Relaxed crystal structures

TaSi2N4 (P63/mmc), no spin, relaxed in r2SCAN:
{"group": "P6_3/mmc", "cell": {"a": 2.951, "c": 20.021}, "sites": [["Ta", "2b", 0, 0, 0.25], ["N", "4f", "1/3", "2/3", 0.1874], ["Si", "4f", "1/3", "2/3", 0.1005], ["N", "4f", "2/3", "1/3", 0.0768]]}

Be3TaN3 (P-6m2), relaxed in r2SCANh:
{"group": "P-6m2", "cell": {"a": 2.889, "c": 7.603}, "sites": [["Ta", "1a", 0, 0, 0], ["N", "2h", "1/3", "2/3", 0.1912], ["Be", "2i", "2/3", "1/3", 0.2814], ["N", "1f", "2/3", "1/3", 0.5], ["Be", "1d", "1/3", "2/3", 0.5]]}

Be3N2 (Pn-3m), no spin, relaxed in r2SCAN:
{"group": "Pn-3m", "origin": 2, "cell": {"a": 4.051}, "sites": [["Be", "6d", 0.25, 0.75, 0.75], ["N", "4b", 0, 0, 0]]}

Be3TaN3 (P63/mmc), relaxed in r2SCAN:
{"group": "P6_3/mmc", "cell": {"a": 2.874, "c": 15.455}, "sites": [["Ta", "2a", 0, 0, 0], ["N", "4f", "1/3", "2/3", 0.0982], ["Be", "4f", "2/3", "1/3", 0.1417], ["N", "2d", "2/3", "1/3", 0.25], ["Be", "2c", "1/3", "2/3", 0.25]]}
